Relaxed structures from a DFT study of these cases:
- bis(tert-butylimido)bis(dimethylamido)molybdenum adsorbed on a full inhibitor layer of trimethoxy(propyl)silane (bound by Si(nPr)(OMe)3 → SiC5H13O2* + CH3O*; 1.7 per nm²) on bare TiN(100)
- the reaction [CH3O]* + Mo(NtBu)2(NMe2)2 → NMe2* + [CH3O]Mo(NtBu)2(NMe2) (Mo(NtBu)2(NMe2)2 = bis(tert-butylimido)bis(dimethylamido)molybdenum) at a full inhibitor layer of trimethoxy(propyl)silane (bound by Si(nPr)(OMe)3 → SiC5H13O2* + CH3O*; 1.7 per nm²) on bare TiN(100)
- the reaction Mo(NtBu)2(NMe2)2 → Mo(NtBu)2(NMe2)* + NMe2* (Mo(NtBu)2(NMe2)2 = bis(tert-butylimido)bis(dimethylamido)molybdenum) at a full inhibitor layer of trimethoxy(propyl)silane (bound by Si(nPr)(OMe)3 → SiC5H13O2* + CH3O*; 1.7 per nm²) on bare TiN(100)
- bis(tert-butylimido)bis(dimethylamido)molybdenum adsorbed on a full inhibitor layer of trimethoxy(propyl)silane (bound by Si(nPr)(OMe)3 → SiC5H13O2* + CH3O*; 1.7 per nm²), less one molecule per cell, on bare TiN(100)
- the reaction [CH3O]* + Mo(NtBu)2(NMe2)2 → NMe2* + [CH3O]Mo(NtBu)2(NMe2) (Mo(NtBu)2(NMe2)2 = bis(tert-butylimido)bis(dimethylamido)molybdenum) at a full inhibitor layer of trimethoxy(propyl)silane (bound by Si(nPr)(OMe)3 → SiC5H13O2* + CH3O*; 1.7 per nm²), less one molecule per cell, on bare TiN(100)
- the reaction Mo(NtBu)2(NMe2)2 → Mo(NtBu)2(NMe2)* + NMe2* (Mo(NtBu)2(NMe2)2 = bis(tert-butylimido)bis(dimethylamido)molybdenum) at a full inhibitor layer of trimethoxy(propyl)silane (bound by Si(nPr)(OMe)3 → SiC5H13O2* + CH3O*; 1.7 per nm²), less one molecule per cell, on bare TiN(100)

They can include metastable forms and reference structures, such as a clean host or a free molecule. Learned potentials proposed many of the starting structures, and made any amorphous part.

A molecule (C11H27MoN3O), relaxed in r2SCAN+rVV10:
43
C11H27MoN3O
C -1.848 1.258 -3.07
O -1.065 0.175 -2.62
H -2.881 1.19 -2.707
H -1.428 2.213 -2.737
H -1.87 1.244 -4.163
Mo -0.741 -0.21 -0.77
C 2.956 -1.288 -1.311
C 1.898 -1.891 -0.38
C 2.256 -1.608 1.082
C 1.798 -3.404 -0.61
N 0.621 -1.307 -0.692
H 3.022 -0.21 -1.158
H 2.69 -1.471 -2.353
H 3.935 -1.731 -1.114
H 1.484 -2.005 1.744
H 3.211 -2.072 1.34
H 2.335 -0.534 1.251
H 1.518 -3.611 -1.644
H 1.042 -3.837 0.047
H 2.756 -3.886 -0.404
C 0.164 1.872 2.342
C 0.13 2.325 0.879
C -0.695 3.61 0.746
C 1.553 2.56 0.363
N -0.501 1.297 0.092
H 0.737 0.948 2.438
H 0.625 2.638 2.969
H -0.848 1.687 2.705
H -0.734 3.929 -0.296
H -1.716 3.443 1.093
H -0.252 4.412 1.34
H 2.142 1.647 0.45
H 2.042 3.35 0.937
H 1.53 2.854 -0.688
C -3.25 -0.429 0.917
N -2.267 -1.091 0.081
C -2.416 -2.534 0.112
H -3.11 0.65 0.889
H -3.171 -0.768 1.96
H -4.267 -0.657 0.573
H -3.409 -2.828 -0.252
H -2.311 -2.919 1.137
H -1.667 -3.012 -0.516
